Relaxed structures from a DFT study of these cases:
- tricarbonyl(2,3-dimethylbutadiene)ruthenium adsorbed on a full inhibitor layer of 3-hexyne (bound by hexyne → C6H9* + ½ H2; 2.7 per nm²) on bare Cu(111)
- the reaction Ru(dmbd)(CO)3 → Ru(dmbd)(CO)2* + CO* (Ru(dmbd)(CO)3 = tricarbonyl(2,3-dimethylbutadiene)ruthenium) at a full inhibitor layer of 3-hexyne (bound by hexyne → C6H9* + ½ H2; 2.7 per nm²) on bare Cu(111)
- tricarbonyl(2,3-dimethylbutadiene)ruthenium adsorbed on a full inhibitor layer of 3-hexyne (bound by hexyne → C6H9* + ½ H2; 2.7 per nm²), less one molecule per cell, on bare Cu(111)
- the reaction Ru(dmbd)(CO)3 → Ru(dmbd)(CO)2* + CO* (Ru(dmbd)(CO)3 = tricarbonyl(2,3-dimethylbutadiene)ruthenium) at a full inhibitor layer of 3-hexyne (bound by hexyne → C6H9* + ½ H2; 2.7 per nm²), less one molecule per cell, on bare Cu(111)
- the reaction Ru(dmbd)(CO)3 → Ru(CO)3* + dmbd* (Ru(dmbd)(CO)3 = tricarbonyl(2,3-dimethylbutadiene)ruthenium) at a full inhibitor layer of 3-hexyne (bound by hexyne → C6H9* + ½ H2; 2.7 per nm²), less one molecule per cell, on bare Cu(111)

They can include metastable forms and reference structures, such as a clean host or a free molecule. Learned potentials proposed many of the starting structures, and made any amorphous part.

A slab (C24Cu108H36), relaxed in r2SCAN+rVV10 with the first 54 atoms held:
168
Lattice="13.0813 0 0 -6.5407 11.3288 0 0 0 25" pbc="T T F"
Cu 2.907 0 6
Cu 7.267 0 6
Cu 11.628 0 6
Cu 0.727 1.259 6
Cu 5.087 1.259 6
Cu 9.448 1.259 6
Cu -1.454 2.518 6
Cu 2.907 2.518 6
Cu 7.267 2.518 6
Cu 0.727 3.776 6
Cu 5.087 3.776 6
Cu 9.448 3.776 6
Cu -1.454 5.035 6
Cu 2.907 5.035 6
Cu 7.267 5.035 6
Cu -3.634 6.294 6
Cu 0.727 6.294 6
Cu 5.087 6.294 6
Cu -1.454 7.553 6
Cu 2.907 7.553 6
Cu 7.267 7.553 6
Cu -3.634 8.811 6
Cu 0.727 8.811 6
Cu 5.087 8.811 6
Cu -5.814 10.07 6
Cu -1.453 10.07 6
Cu 2.907 10.07 6
Cu 1.454 0 8.056
Cu 5.814 0 8.056
Cu 10.174 0 8.056
Cu -0.727 1.259 8.056
Cu 3.634 1.259 8.056
Cu 7.994 1.259 8.056
Cu 1.454 2.518 8.056
Cu 5.814 2.518 8.056
Cu 10.174 2.518 8.056
Cu -0.727 3.776 8.056
Cu 3.634 3.776 8.056
Cu 7.994 3.776 8.056
Cu -2.907 5.035 8.056
Cu 1.454 5.035 8.056
Cu 5.814 5.035 8.056
Cu -0.727 6.294 8.056
Cu 3.634 6.294 8.056
Cu 7.994 6.294 8.056
Cu -2.907 7.553 8.056
Cu 1.454 7.553 8.056
Cu 5.814 7.553 8.056
Cu -5.087 8.811 8.056
Cu -0.727 8.811 8.056
Cu 3.634 8.811 8.056
Cu -2.907 10.07 8.056
Cu 1.454 10.07 8.056
Cu 5.814 10.07 8.056
Cu 2.157 1.219 10.133
Cu 6.524 1.242 10.136
Cu 10.894 1.235 10.124
Cu 0.003 2.515 10.105
Cu 4.367 2.492 10.092
Cu 8.735 2.485 10.111
Cu 2.164 3.75 10.07
Cu -2.164 3.765 10.119
Cu 6.54 3.791 10.093
Cu -0.008 5.023 10.137
Cu 4.323 5.032 10.114
Cu 8.694 5.029 10.089
Cu -2.179 6.261 10.089
Cu 2.165 6.279 10.073
Cu 6.516 6.294 10.096
Cu 0.007 7.527 10.097
Cu 4.369 7.541 10.113
Cu 8.71 7.541 10.082
Cu -2.175 8.81 10.069
Cu 2.182 8.82 10.061
Cu 6.53 8.777 10.125
Cu -4.347 10.068 10.088
Cu -0.013 10.086 10.104
Cu -2.168 11.325 10.098
Cu 6.522 11.309 10.084
Cu 8.695 0.016 10.164
Cu 4.384 10.055 10.159
Cu 2.901 2.496 12.081
Cu -1.445 2.575 12.134
Cu 7.269 2.566 12.086
Cu 5.063 3.767 12.089
Cu 9.42 3.815 12.075
Cu 2.822 5.01 12.149
Cu -3.596 6.28 12.104
Cu -1.452 7.551 12.069
Cu 2.882 7.565 12.06
Cu -3.619 8.77 12.096
Cu 0.745 8.819 12.07
Cu -5.752 10.04 12.068
Cu 2.893 10.043 12.107
Cu 0.704 1.202 12.174
Cu 5.071 1.351 12.24
Cu 0.753 3.703 12.174
Cu 7.232 5.077 12.183
Cu 4.974 6.2 12.196
Cu 0.741 6.394 12.201
Cu 7.38 7.539 12.186
Cu -1.492 9.965 12.153
Cu 5.126 11.216 12.234
Cu -3.594 11.314 12.19
Cu 7.256 0.002 12.274
Cu 9.47 1.251 12.275
Cu -1.455 5.057 12.255
Cu 5.091 8.763 12.255
C 5.689 0.036 13.694
C -0.683 1.337 13.693
C 11.052 1.328 13.736
C 1.427 5.062 13.693
C 6.566 6.365 13.67
C 5.611 7.339 13.713
C -2.202 11.228 13.666
C 0.088 4.984 13.755
C 9.822 1.323 14.379
C -1.159 4.997 14.359
C 5.11 8.429 14.402
C 0.334 11.19 14.389
H 9.546 3.455 14.517
H 4.033 8.49 14.549
H -1.564 4.025 14.626
H 7.397 0.758 14.695
H -1.304 7.114 14.734
H 0.148 9.068 14.704
H 9.497 0.361 14.768
H 0.85 2.286 14.818
H 7.935 5.131 14.778
H -3.959 10.83 14.847
H 5.678 4.017 14.883
H 2.997 4.242 14.878
C 2.301 5.085 14.939
H 2.934 5.977 14.871
H 7.005 9.286 14.942
H 0.782 0.564 15.029
C 0.152 1.455 14.964
H 3.169 1.96 15.026
H 8.136 2.537 15.013
C 9.229 2.543 15.033
C 7.026 5.707 14.965
H -2.798 6.227 15.039
C -2.934 11.176 15
C -1.709 6.175 15.119
H 1.727 9.72 15.148
C 0.653 9.931 15.146
C 5.969 9.28 15.293
H 5.607 10.308 15.31
C 5.968 4.804 15.589
H -2.437 10.431 15.635
C 3.611 1.209 15.687
H 7.292 6.509 15.668
H 5.072 5.373 15.842
H 4.632 1.526 15.913
H 9.543 2.612 16.083
H -1.449 6.094 16.183
H 0.33 10.021 16.192
C -0.616 1.649 16.265
H -1.163 2.594 16.267
H 0.906 4.191 16.346
C 1.554 5.067 16.265
H 5.959 8.904 16.324
H 11.744 0.848 16.436
H 0.929 5.956 16.375
H 6.346 4.332 16.499
H 3.039 1.185 16.618
H 0.078 1.664 17.108
H 2.261 5.044 17.096

A slab (C33Cu108H46O3Ru), relaxed in r2SCAN+rVV10 with the first 54 atoms held:
191
Lattice="13.0813 0 0 -6.5407 11.3288 0 0 0 27.5" pbc="T T F"
Cu 2.907 0 6
Cu 7.267 0 6
Cu 11.628 0 6
Cu 0.727 1.259 6
Cu 5.087 1.259 6
Cu 9.448 1.259 6
Cu -1.454 2.518 6
Cu 2.907 2.518 6
Cu 7.267 2.518 6
Cu 0.727 3.776 6
Cu 5.087 3.776 6
Cu 9.448 3.776 6
Cu -1.454 5.035 6
Cu 2.907 5.035 6
Cu 7.267 5.035 6
Cu -3.634 6.294 6
Cu 0.727 6.294 6
Cu 5.087 6.294 6
Cu -1.454 7.553 6
Cu 2.907 7.553 6
Cu 7.267 7.553 6
Cu -3.634 8.811 6
Cu 0.727 8.811 6
Cu 5.087 8.811 6
Cu -5.814 10.07 6
Cu -1.453 10.07 6
Cu 2.907 10.07 6
Cu 1.454 0 8.055
Cu 5.814 0 8.055
Cu 10.174 0 8.055
Cu -0.727 1.259 8.055
Cu 3.634 1.259 8.055
Cu 7.994 1.259 8.055
Cu 1.454 2.518 8.055
Cu 5.814 2.518 8.055
Cu 10.174 2.518 8.055
Cu -0.727 3.776 8.055
Cu 3.634 3.776 8.055
Cu 7.994 3.776 8.055
Cu -2.907 5.035 8.055
Cu 1.454 5.035 8.055
Cu 5.814 5.035 8.055
Cu -0.727 6.294 8.055
Cu 3.634 6.294 8.055
Cu 7.994 6.294 8.055
Cu -2.907 7.553 8.055
Cu 1.454 7.553 8.055
Cu 5.814 7.553 8.055
Cu -5.087 8.811 8.055
Cu -0.727 8.811 8.055
Cu 3.634 8.811 8.055
Cu -2.907 10.07 8.055
Cu 1.454 10.07 8.055
Cu 5.814 10.07 8.055
Cu 2.158 1.221 10.133
Cu 6.524 1.243 10.135
Cu 10.895 1.236 10.124
Cu 0.004 2.514 10.103
Cu 4.368 2.493 10.092
Cu 8.737 2.486 10.112
Cu 2.166 3.75 10.069
Cu -2.164 3.764 10.118
Cu 6.542 3.792 10.093
Cu -0.008 5.024 10.137
Cu 4.324 5.032 10.112
Cu 8.695 5.03 10.09
Cu -2.179 6.261 10.09
Cu 2.163 6.278 10.074
Cu 6.518 6.296 10.098
Cu 0.006 7.527 10.099
Cu 4.367 7.537 10.107
Cu 8.708 7.542 10.087
Cu -2.175 8.81 10.069
Cu 2.182 8.821 10.06
Cu 6.527 8.777 10.128
Cu -4.346 10.07 10.089
Cu -0.011 10.085 10.103
Cu -2.167 11.325 10.099
Cu 6.523 11.309 10.084
Cu 8.697 0.018 10.165
Cu 4.383 10.057 10.157
Cu 2.904 2.497 12.083
Cu -1.44 2.573 12.133
Cu 7.272 2.566 12.086
Cu 5.066 3.766 12.089
Cu 9.422 3.817 12.075
Cu 2.828 5.013 12.149
Cu -3.597 6.285 12.108
Cu -1.453 7.549 12.072
Cu 2.877 7.564 12.054
Cu -3.619 8.772 12.1
Cu 0.744 8.818 12.07
Cu -5.752 10.04 12.068
Cu -1.485 9.963 12.149
Cu 2.893 10.046 12.107
Cu 0.708 1.201 12.174
Cu 5.071 1.352 12.243
Cu 0.758 3.701 12.167
Cu 7.238 5.082 12.184
Cu 4.987 6.195 12.187
Cu 0.741 6.392 12.209
Cu 7.372 7.547 12.199
Cu 5.072 8.758 12.244
Cu 5.126 11.22 12.228
Cu -3.59 11.315 12.191
Cu 7.263 0.008 12.27
Cu 9.476 1.255 12.283
Cu -1.455 5.054 12.254
C 5.704 0.051 13.69
C -0.671 1.335 13.698
C 11.065 1.341 13.746
C 0.095 4.97 13.748
C 1.434 5.047 13.691
C 6.553 6.369 13.684
C 5.612 7.345 13.727
C -2.185 11.217 13.658
C -1.154 4.958 14.349
C 9.836 1.342 14.391
C 5.002 8.411 14.365
C 0.351 11.2 14.382
H 9.544 3.474 14.51
H 3.926 8.348 14.522
H -1.54 3.977 14.609
H 7.416 0.765 14.691
H 0.153 9.077 14.699
H 9.513 0.381 14.787
H 0.888 2.257 14.815
H 5.813 3.915 14.82
H 7.976 5.196 14.786
H 3.045 5.852 14.823
H -1.333 7.066 14.77
H 6.764 9.533 14.827
H -3.956 10.8 14.807
H 2.889 4.127 14.942
C 2.304 5.054 14.939
H 0.786 0.536 15.03
C 0.173 1.44 14.966
H 8.148 2.548 15.031
C 9.241 2.565 15.037
C 7.026 5.704 14.971
C -2.918 11.096 14.984
H -2.807 6.138 15.068
C -1.717 6.11 15.138
H 1.754 9.712 15.084
C 0.683 9.935 15.124
H 3.245 1.877 15.232
C 5.749 9.399 15.211
H 5.252 10.369 15.201
C 6.022 4.711 15.545
H -2.453 10.272 15.539
H 7.224 6.498 15.702
C 3.677 1.05 15.802
H 5.08 5.205 15.786
H 4.709 1.316 16.043
H 9.566 2.65 16.083
H -3.783 8.084 16.133
H -1.449 6.002 16.197
H 0.404 10.025 16.183
C -0.58 1.651 16.274
H -1.125 2.597 16.276
C 1.555 5.22 16.254
H 1.017 6.171 16.276
H 5.809 9.057 16.252
H 0.827 4.419 16.404
H 11.78 0.854 16.464
H 6.413 4.255 16.459
H -5.01 9.351 16.556
H 3.116 0.942 16.735
C -4.252 8.669 16.918
H 0.126 1.673 17.108
H 2.256 5.208 17.091
H -1.669 8.085 17.25
H -1.421 9.755 17.749
O 5.23 6.959 17.897
O 9.484 5.09 17.986
C -1.933 8.822 18.008
C -3.413 9.062 18.018
H 7.148 10.185 18.073
C 6.309 7.205 18.194
C 8.957 6.058 18.304
Ru 8.075 7.694 18.742
H -1.545 8.489 18.97
C -5.5 9.832 19.002
C -4.078 9.676 19.118
H 7.056 10.162 19.891
H -2.926 11.095 20.209
C -3.352 10.099 20.36
C 7.904 7.257 20.596
H -2.537 9.427 20.625
H -4.039 10.161 21.203
O 7.814 7.029 21.716

A slab (C27Cu108H37O3Ru), relaxed in r2SCAN+rVV10 with the first 54 atoms held:
176
Lattice="13.0813 0 0 -6.5407 11.3288 0 0 0 27.5" pbc="T T F"
Cu 2.907 0 6
Cu 7.267 0 6
Cu 11.628 0 6
Cu 0.727 1.259 6
Cu 5.087 1.259 6
Cu 9.448 1.259 6
Cu -1.454 2.518 6
Cu 2.907 2.518 6
Cu 7.267 2.518 6
Cu 0.727 3.776 6
Cu 5.087 3.776 6
Cu 9.448 3.776 6
Cu -1.454 5.035 6
Cu 2.907 5.035 6
Cu 7.267 5.035 6
Cu -3.634 6.294 6
Cu 0.727 6.294 6
Cu 5.087 6.294 6
Cu -1.454 7.553 6
Cu 2.907 7.553 6
Cu 7.267 7.553 6
Cu -3.634 8.811 6
Cu 0.727 8.811 6
Cu 5.087 8.811 6
Cu -5.814 10.07 6
Cu -1.453 10.07 6
Cu 2.907 10.07 6
Cu 1.454 0 8.055
Cu 5.814 0 8.055
Cu 10.174 0 8.055
Cu -0.727 1.259 8.055
Cu 3.634 1.259 8.055
Cu 7.994 1.259 8.055
Cu 1.454 2.518 8.055
Cu 5.814 2.518 8.055
Cu 10.174 2.518 8.055
Cu -0.727 3.776 8.055
Cu 3.634 3.776 8.055
Cu 7.994 3.776 8.055
Cu -2.907 5.035 8.055
Cu 1.454 5.035 8.055
Cu 5.814 5.035 8.055
Cu -0.727 6.294 8.055
Cu 3.634 6.294 8.055
Cu 7.994 6.294 8.055
Cu -2.907 7.553 8.055
Cu 1.454 7.553 8.055
Cu 5.814 7.553 8.055
Cu -5.087 8.811 8.055
Cu -0.727 8.811 8.055
Cu 3.634 8.811 8.055
Cu -2.907 10.07 8.055
Cu 1.454 10.07 8.055
Cu 5.814 10.07 8.055
Cu 2.181 1.228 10.106
Cu 6.527 1.245 10.132
Cu 10.887 1.234 10.076
Cu 0.001 2.512 10.113
Cu 4.361 2.502 10.095
Cu 8.72 2.501 10.084
Cu -2.173 3.772 10.108
Cu 2.157 3.759 10.086
Cu 6.53 3.79 10.097
Cu -0.006 5.02 10.142
Cu 4.315 5.046 10.134
Cu 8.696 5.02 10.106
Cu -2.176 6.257 10.096
Cu 2.168 6.286 10.085
Cu 6.514 6.292 10.1
Cu 0.007 7.527 10.101
Cu 4.369 7.543 10.137
Cu 8.716 7.537 10.082
Cu -2.171 8.81 10.075
Cu 2.179 8.816 10.078
Cu 6.536 8.78 10.12
Cu 4.371 10.035 10.126
Cu -4.349 10.067 10.095
Cu -0.02 10.083 10.116
Cu -2.168 11.326 10.102
Cu 2.143 11.322 10.122
Cu 6.522 11.305 10.079
Cu 0.73 1.184 12.113
Cu 9.445 1.254 12.129
Cu 11.599 2.44 12.098
Cu 2.893 2.498 12.089
Cu 7.273 2.573 12.091
Cu 5.047 3.794 12.1
Cu 9.423 3.76 12.111
Cu -3.598 6.259 12.11
Cu -1.459 7.54 12.074
Cu 2.882 7.585 12.095
Cu -3.62 8.773 12.098
Cu 0.738 8.816 12.083
Cu -5.773 10.077 12.083
Cu 2.903 10.079 12.128
Cu 5.084 11.309 12.139
Cu 5.082 1.372 12.218
Cu 0.704 3.626 12.223
Cu -1.474 4.995 12.238
Cu 2.792 5.011 12.188
Cu 7.225 5.074 12.188
Cu 4.955 6.233 12.245
Cu 0.736 6.383 12.195
Cu 7.387 7.544 12.164
Cu -1.495 9.973 12.183
Cu -3.579 11.312 12.193
Cu 5.113 8.821 12.258
Cu 0.734 11.326 12.26
C 5.734 0.149 13.719
C 0.004 4.885 13.721
C 1.347 5.044 13.679
C 6.576 6.341 13.654
C 5.721 7.409 13.703
C -2.153 11.311 13.671
C -1.216 4.943 14.369
C 5.411 8.563 14.4
C 0.384 11.275 14.391
H 7.548 0.807 14.62
H -1.701 3.997 14.594
H 4.371 8.778 14.632
H -1.26 7.066 14.738
H 0.115 9.164 14.702
H 9.764 1.781 14.752
H 3.137 4.703 14.83
H 7.795 4.968 14.788
H 2.682 7.169 14.793
H 7.459 9.102 14.767
H -4.008 11.191 14.774
C 3.592 0.049 14.97
H 3.404 2.199 15.011
C 2.126 5.087 14.986
C 6.997 5.696 14.969
H 5.441 4.202 15.054
C -1.68 6.144 15.148
H -2.769 6.234 15.123
H 6.306 10.406 15.086
C 6.463 9.328 15.158
H 1.686 9.775 15.24
C 0.623 10.011 15.171
H 3.786 11.268 15.201
O 0.559 1.904 15.292
H 9.39 3.39 15.504
C 2.197 6.513 15.524
H 7.415 6.486 15.608
H -2.593 10.565 15.617
C 3.756 1.396 15.666
C 9.607 2.339 15.672
H 1.635 4.431 15.715
C 5.828 5.017 15.673
H 1.198 6.912 15.712
H 5.019 5.73 15.844
H 4.805 1.588 15.902
C -0.372 1.857 15.958
H -1.372 6.058 16.197
H 6.445 9.061 16.223
H 0.23 10.114 16.192
C 3.854 11.166 16.282
H 2.766 6.55 16.456
H 3.175 1.431 16.59
H 6.132 4.605 16.636
H 4.28 10.226 16.613
C 8.977 1.735 16.813
C 9.398 0.413 17.14
Ru 11.179 1.73 17.103
H 6.968 2.293 17.225
H 8.143 3.567 17.536
C 7.97 2.493 17.622
C -1.804 3.45 17.925
H 1.425 10.484 18.1
C 2.358 11.001 18.345
O -1.769 4.485 18.417
C 12.047 0.877 18.571
H 3.079 10.241 18.647
H 7.973 2.224 18.677
H 8.707 0.323 19.196
O 12.542 0.338 19.454

A slab (C27Cu108H37O3Ru), relaxed in r2SCAN+rVV10 with the first 54 atoms held:
176
Lattice="13.0813 0 0 -6.5407 11.3288 0 0 0 27.5" pbc="T T F"
Cu 2.907 0 6
Cu 7.267 0 6
Cu 11.628 0 6
Cu 0.727 1.259 6
Cu 5.087 1.259 6
Cu 9.448 1.259 6
Cu -1.454 2.518 6
Cu 2.907 2.518 6
Cu 7.267 2.518 6
Cu 0.727 3.776 6
Cu 5.087 3.776 6
Cu 9.448 3.776 6
Cu -1.454 5.035 6
Cu 2.907 5.035 6
Cu 7.267 5.035 6
Cu -3.634 6.294 6
Cu 0.727 6.294 6
Cu 5.087 6.294 6
Cu -1.454 7.553 6
Cu 2.907 7.553 6
Cu 7.267 7.553 6
Cu -3.634 8.811 6
Cu 0.727 8.811 6
Cu 5.087 8.811 6
Cu -5.814 10.07 6
Cu -1.453 10.07 6
Cu 2.907 10.07 6
Cu 1.454 0 8.055
Cu 5.814 0 8.055
Cu 10.174 0 8.055
Cu -0.727 1.259 8.055
Cu 3.634 1.259 8.055
Cu 7.994 1.259 8.055
Cu 1.454 2.518 8.055
Cu 5.814 2.518 8.055
Cu 10.174 2.518 8.055
Cu -0.727 3.776 8.055
Cu 3.634 3.776 8.055
Cu 7.994 3.776 8.055
Cu -2.907 5.035 8.055
Cu 1.454 5.035 8.055
Cu 5.814 5.035 8.055
Cu -0.727 6.294 8.055
Cu 3.634 6.294 8.055
Cu 7.994 6.294 8.055
Cu -2.907 7.553 8.055
Cu 1.454 7.553 8.055
Cu 5.814 7.553 8.055
Cu -5.087 8.811 8.055
Cu -0.727 8.811 8.055
Cu 3.634 8.811 8.055
Cu -2.907 10.07 8.055
Cu 1.454 10.07 8.055
Cu 5.814 10.07 8.055
Cu 2.167 1.237 10.09
Cu 10.887 1.24 10.075
Cu 6.517 1.261 10.113
Cu 0.004 2.515 10.1
Cu 4.362 2.5 10.082
Cu 8.727 2.511 10.077
Cu 2.176 3.73 10.125
Cu -2.171 3.782 10.102
Cu 6.536 3.792 10.106
Cu -0.005 5.024 10.146
Cu 4.318 5.035 10.139
Cu 8.696 5.031 10.108
Cu -2.166 6.267 10.119
Cu 2.166 6.281 10.077
Cu 6.513 6.287 10.106
Cu 0.005 7.538 10.111
Cu 4.361 7.531 10.135
Cu 8.715 7.535 10.078
Cu -2.169 8.826 10.093
Cu 2.169 8.812 10.08
Cu 6.528 8.769 10.111
Cu 4.365 10.026 10.124
Cu -4.358 10.073 10.106
Cu -0.03 10.078 10.106
Cu -2.191 11.323 10.144
Cu 2.177 11.32 10.077
Cu 6.518 11.299 10.068
Cu 7.309 0.027 12.097
Cu 0.659 1.186 12.099
Cu 9.442 1.257 12.124
Cu 11.596 2.451 12.076
Cu 7.293 2.562 12.104
Cu 5.063 3.775 12.098
Cu 9.421 3.783 12.093
Cu -3.59 6.278 12.12
Cu -1.454 7.575 12.099
Cu 2.868 7.58 12.086
Cu -3.626 8.791 12.078
Cu 0.725 8.851 12.119
Cu 2.886 10.077 12.128
Cu 7.247 10.051 12.082
Cu 5.057 11.301 12.129
Cu 5.185 1.318 12.226
Cu 2.939 2.427 12.157
Cu 0.733 3.62 12.206
Cu 2.787 5.008 12.185
Cu 7.226 5.076 12.216
Cu 4.954 6.218 12.249
Cu 0.735 6.392 12.181
Cu 7.379 7.543 12.166
Cu 5.08 8.809 12.248
Cu -3.746 11.284 12.206
Cu -1.476 4.996 12.267
Cu -1.449 10.075 12.252
C 3.616 1.197 13.687
C 1.241 5.134 13.69
C 6.571 6.369 13.673
C 5.7 7.421 13.695
C 4.435 0.13 13.762
C -0.025 4.642 13.763
H 9.87 1.449 14.395
H -1.716 3.57 14.436
C -1.236 4.546 14.409
C 5.315 8.563 14.379
C -1.547 10.355 14.374
H 4.26 8.701 14.6
H -0.478 10.393 14.574
H 2.209 2.44 14.715
H 3.138 5.076 14.724
H 2.275 7.44 14.744
H 8.994 2.981 14.834
H 7.662 4.907 14.83
H -3.384 9.324 14.805
H 7.308 9.259 14.778
C 3.157 1.941 14.935
C 2.087 5.287 14.947
C 7.036 5.788 15.004
H -1.935 8.346 15.031
H 6.22 1.642 15.058
C 9.215 1.952 15.106
H 3.881 2.741 15.128
C -2.347 9.347 15.15
H 3.779 10.997 15.068
C 6.296 9.379 15.175
H 6.052 10.443 15.156
H -2.809 5.706 15.319
H -1.234 6.512 15.254
C -1.73 5.554 15.403
H 5.261 4.662 15.493
H 7.686 6.542 15.47
C 1.981 6.707 15.503
H 1.759 4.564 15.703
C 8.171 1.228 15.779
H 0.956 6.938 15.801
C 6.822 1.851 15.95
C 5.887 5.439 15.94
H 2.28 0.259 15.979
H 6.914 2.934 16.019
H 5.256 6.311 16.126
C 3.347 10.866 16.056
C 2.998 1.061 16.168
H 6.299 9.056 16.226
H -2.345 9.593 16.219
C 1.99 11.276 16.292
H -1.518 5.212 16.424
H 2.63 6.825 16.375
H 0.601 9.666 16.401
H 3.948 0.609 16.456
O -0.201 2.044 16.523
H 3.672 9.966 16.569
H 6.282 1.49 16.825
C 11.781 1.836 16.775
H 6.259 5.074 16.9
H 2.627 1.652 17.007
Ru 9.937 1.465 17.119
C 1.059 10.399 17.075
H 0.261 10.949 17.571
C 9.388 3.167 17.789
H 1.611 9.834 17.827
O 9.02 4.206 18.11
C 10.093 0.66 18.847
O 10.175 0.137 19.864

A slab (C27Cu108H37O3Ru), relaxed in r2SCAN+rVV10 with the first 54 atoms held:
176
Lattice="13.0813 0 0 -6.5407 11.3288 0 0 0 27.5" pbc="T T F"
Cu 2.907 0 6
Cu 7.267 0 6
Cu 11.628 0 6
Cu 0.727 1.259 6
Cu 5.087 1.259 6
Cu 9.448 1.259 6
Cu -1.454 2.518 6
Cu 2.907 2.518 6
Cu 7.267 2.518 6
Cu 0.727 3.776 6
Cu 5.087 3.776 6
Cu 9.448 3.776 6
Cu -1.454 5.035 6
Cu 2.907 5.035 6
Cu 7.267 5.035 6
Cu -3.634 6.294 6
Cu 0.727 6.294 6
Cu 5.087 6.294 6
Cu -1.454 7.553 6
Cu 2.907 7.553 6
Cu 7.267 7.553 6
Cu -3.634 8.811 6
Cu 0.727 8.811 6
Cu 5.087 8.811 6
Cu -5.814 10.07 6
Cu -1.453 10.07 6
Cu 2.907 10.07 6
Cu 1.454 0 8.055
Cu 5.814 0 8.055
Cu 10.174 0 8.055
Cu -0.727 1.259 8.055
Cu 3.634 1.259 8.055
Cu 7.994 1.259 8.055
Cu 1.454 2.518 8.055
Cu 5.814 2.518 8.055
Cu 10.174 2.518 8.055
Cu -0.727 3.776 8.055
Cu 3.634 3.776 8.055
Cu 7.994 3.776 8.055
Cu -2.907 5.035 8.055
Cu 1.454 5.035 8.055
Cu 5.814 5.035 8.055
Cu -0.727 6.294 8.055
Cu 3.634 6.294 8.055
Cu 7.994 6.294 8.055
Cu -2.907 7.553 8.055
Cu 1.454 7.553 8.055
Cu 5.814 7.553 8.055
Cu -5.087 8.811 8.055
Cu -0.727 8.811 8.055
Cu 3.634 8.811 8.055
Cu -2.907 10.07 8.055
Cu 1.454 10.07 8.055
Cu 5.814 10.07 8.055
Cu 2.185 1.231 10.126
Cu 6.525 1.224 10.112
Cu 10.907 1.243 10.082
Cu 0.017 2.511 10.129
Cu 4.363 2.501 10.085
Cu 8.725 2.492 10.073
Cu -2.151 3.766 10.133
Cu 2.165 3.769 10.09
Cu 6.544 3.772 10.087
Cu -0.003 5.035 10.106
Cu 8.721 5.013 10.079
Cu 4.339 5.051 10.13
Cu -2.217 6.256 10.123
Cu 2.19 6.305 10.077
Cu 6.541 6.275 10.127
Cu -0.005 7.532 10.076
Cu 4.391 7.537 10.123
Cu 8.701 7.54 10.094
Cu -2.192 8.807 10.069
Cu 2.184 8.811 10.064
Cu -0.031 10.077 10.096
Cu 4.358 10.064 10.08
Cu -2.187 11.325 10.101
Cu 2.159 11.298 10.135
Cu 6.537 11.32 10.122
Cu 6.545 8.808 10.169
Cu -4.392 10.075 10.153
Cu 11.604 0.01 12.149
Cu 9.451 1.243 12.11
Cu 7.287 2.483 12.078
Cu 2.941 2.552 12.077
Cu 9.479 3.706 12.101
Cu 5.084 3.787 12.076
Cu 7.316 4.883 12.136
Cu 0.779 6.403 12.118
Cu -1.484 7.528 12.054
Cu 2.933 7.578 12.123
Cu -3.643 8.764 12.093
Cu 0.716 8.806 12.051
Cu 0.791 1.255 12.164
Cu 5.092 1.362 12.213
Cu 11.64 2.461 12.157
Cu 0.717 3.737 12.186
Cu -1.451 5.051 12.227
Cu 2.873 5.066 12.174
Cu 9.395 6.248 12.197
Cu 7.266 7.61 12.226
Cu 5.089 8.858 12.2
Cu -1.494 9.946 12.163
Cu 2.89 10.077 12.185
Cu -3.538 11.292 12.223
Cu 0.735 11.296 12.24
Cu 5.11 6.249 12.278
Cu -5.817 10.093 12.305
C 3.591 8.807 13.529
C 5.76 0.146 13.645
C 1.42 5.136 13.644
C 0.073 4.979 13.703
C 7.981 6.089 13.662
C 6.635 6.358 13.679
C -2.124 11.211 13.704
C 1.376 1.52 14.115
Ru -0.077 0.323 14.411
C -1.051 5.406 14.381
C 0.385 11.251 14.364
H 11.22 2.647 14.517
H 9.402 3.923 14.516
C 5.539 6.132 14.493
C 7.198 9.881 14.496
H 7.545 0.778 14.609
O 2.189 2.248 14.558
H -1.718 7.473 14.622
H 9.502 1.172 14.71
H 3.134 4.581 14.744
H -1.82 4.698 14.655
H 4.866 6.953 14.711
O 3.567 8.707 14.711
H 5.706 4.011 14.919
C 2.264 5.215 14.903
H -0.207 9.271 14.876
C 8.685 5.915 14.999
H 2.65 6.24 14.957
H -3.437 6.428 14.978
C -1.043 6.74 15.082
H -0.04 7.167 15.061
O 7.639 8.959 15.06
H 1.513 9.559 15.136
C -2.717 11.036 15.098
H -3.801 11.075 15.057
C -1.197 2.09 15.172
C 0.525 10.011 15.198
C 8.902 4.442 15.342
C 5.513 4.958 15.435
H -2.473 10.008 15.401
H 7.96 3.918 15.502
H 3.106 10.914 15.481
C 9.866 0.643 15.593
H -0.476 2.703 15.698
C 11.318 0.924 15.762
H 4.119 1.721 15.831
H 8.092 6.404 15.779
H 4.566 4.88 15.962
C 4.326 0.697 16.144
H -1.354 6.624 16.125
H 1.246 3.808 16.197
H 9.517 4.335 16.241
C 1.601 4.838 16.221
H 6.29 5.08 16.196
H 5.399 0.607 16.313
H 0.337 10.24 16.255
C 12.204 0.061 16.47
C 0.491 0.477 16.51
H 9.315 1.02 16.464
H 0.762 5.487 16.467
H 0.752 1.509 16.718
H 4.349 9.678 16.666
H -5.335 11.084 16.892
H 2.33 4.917 17.031
H 3.819 0.525 17.096
H 6.027 9.392 17.14
C 5.22 10.125 17.137
H 4.974 10.345 18.181
